Relaxed structures from a DFT study of CH3F adsorbed on a free monolayer of MoS2

They can include metastable forms and reference structures, such as a clean host or a free molecule. Learned potentials proposed many of the starting structures, and made any amorphous part.

A slab (CFH3Mo16S32), relaxed in r2SCAN+rVV10 with the first atom held:
53
Lattice="12.6927 0 0 -6.3464 10.9922 0 0 0 20" pbc="T T F"
S 1.587 0.916 5
S 4.761 0.916 5
S 7.934 0.916 5
S 11.107 0.917 4.999
S 0 3.663 4.998
S 3.175 3.663 4.997
S 6.347 3.663 4.997
S 9.522 3.664 4.998
S -1.586 6.412 5
S 1.587 6.414 4.998
S 4.761 6.413 4.998
S 7.934 6.414 4.998
S -3.172 9.161 5
S 0.001 9.161 5
S 3.173 9.161 4.999
S 6.348 9.161 4.999
Mo 0 1.832 6.556
Mo 3.174 1.832 6.555
Mo 6.348 1.832 6.554
Mo 9.521 1.832 6.555
Mo -1.586 4.58 6.556
Mo 1.588 4.581 6.551
Mo 4.761 4.58 6.553
Mo 7.933 4.581 6.551
Mo -3.173 7.329 6.555
Mo 0.001 7.329 6.555
Mo 3.174 7.329 6.554
Mo 6.347 7.329 6.554
Mo -4.759 10.077 6.555
Mo -1.586 10.076 6.556
Mo 1.588 10.077 6.555
Mo 4.761 10.078 6.553
S 1.587 0.917 8.111
S 4.761 0.917 8.11
S 7.935 0.917 8.111
S 11.107 0.915 8.111
S 0.005 3.665 8.107
S 3.174 3.665 8.108
S 6.348 3.665 8.108
S 9.517 3.665 8.107
S -1.586 6.413 8.11
S 1.588 6.411 8.109
S 4.761 6.412 8.108
S 7.934 6.411 8.109
S -3.173 9.161 8.111
S 0.001 9.161 8.111
S 3.175 9.161 8.11
S 6.346 9.161 8.11
F -1.599 2.818 10.818
H -0.862 4.703 10.859
H 10.066 4.539 11.104
C -1.649 4.111 11.33
H -1.494 4.063 12.408

A slab (CFH3Mo16S32), relaxed in r2SCAN+rVV10 with the first atom held:
53
Lattice="12.6927 0 0 -6.3464 10.9922 0 0 0 20" pbc="T T F"
S 1.587 0.916 5
S 4.759 0.916 5
S 7.932 0.916 4.998
S 11.107 0.916 4.998
S 0 3.664 5
S 3.173 3.664 5
S 6.346 3.665 5
S 9.519 3.666 4.999
S -1.588 6.412 4.999
S 1.587 6.411 4.998
S 4.759 6.411 4.999
S 7.933 6.412 4.998
S -3.174 9.16 5
S -0.001 9.161 4.998
S 3.173 9.16 4.998
S 6.347 9.161 4.999
Mo 0 1.832 6.555
Mo 3.173 1.832 6.556
Mo 6.346 1.833 6.555
Mo 9.52 1.832 6.551
Mo -1.587 4.58 6.556
Mo 1.587 4.58 6.555
Mo 4.76 4.58 6.555
Mo 7.933 4.582 6.556
Mo -3.175 7.328 6.556
Mo 0 7.328 6.552
Mo 3.173 7.328 6.554
Mo 6.347 7.328 6.553
Mo -4.76 10.076 6.555
Mo -1.587 10.076 6.555
Mo 1.586 10.076 6.553
Mo 4.76 10.076 6.554
S 1.586 0.916 8.111
S 4.76 0.916 8.11
S 7.934 0.916 8.108
S 11.105 0.916 8.109
S 0 3.664 8.11
S 3.173 3.664 8.111
S 6.347 3.665 8.111
S 9.518 3.661 8.107
S -1.585 6.415 8.108
S 1.586 6.413 8.11
S 4.761 6.413 8.11
S 7.931 6.413 8.11
S -3.174 9.159 8.111
S 0 9.16 8.109
S 3.173 9.16 8.109
S 6.346 9.159 8.109
H -1.23 4.971 10.773
F 9.503 5.475 10.82
H 10.325 3.678 11.256
C -2.131 4.739 11.343
H -2.001 5.017 12.389

A slab (CFH3Mo16S32), relaxed in r2SCAN+rVV10 with the first atom held:
53
Lattice="12.6927 0 0 -6.3464 10.9922 0 0 0 20" pbc="T T F"
S 1.587 0.916 5
S 4.76 0.915 5
S 7.933 0.916 5
S 11.106 0.915 5
S 0.001 3.663 5.001
S 3.174 3.663 5.001
S 6.346 3.663 5.001
S 9.519 3.663 5.001
S -1.586 6.411 5
S 1.588 6.411 5
S 4.76 6.411 5.001
S 7.932 6.411 5
S -3.173 9.16 4.999
S 0 9.161 4.999
S 3.174 9.159 5
S 6.346 9.159 5
Mo 0 1.831 6.556
Mo 3.174 1.831 6.556
Mo 6.346 1.831 6.556
Mo 9.52 1.831 6.556
Mo -1.586 4.579 6.555
Mo 1.587 4.579 6.556
Mo 4.76 4.58 6.556
Mo 7.933 4.579 6.556
Mo -3.174 7.328 6.554
Mo 0.001 7.328 6.554
Mo 3.174 7.328 6.556
Mo 6.346 7.328 6.556
Mo -4.76 10.076 6.554
Mo -1.586 10.076 6.557
Mo 1.587 10.076 6.554
Mo 4.76 10.076 6.556
S 1.587 0.915 8.111
S 4.76 0.915 8.113
S 7.932 0.915 8.111
S 11.106 0.915 8.111
S 0 3.663 8.111
S 3.174 3.663 8.111
S 6.346 3.663 8.111
S 9.52 3.663 8.111
S -1.586 6.412 8.11
S 1.586 6.412 8.111
S 4.76 6.412 8.111
S 7.934 6.412 8.111
S -3.175 9.16 8.108
S 0.002 9.16 8.108
S 3.173 9.16 8.111
S 6.347 9.16 8.111
F -1.579 9.972 10.858
H -2.47 8.159 10.978
H -0.682 8.162 10.979
C -1.577 8.669 11.343
H -1.577 8.705 12.432
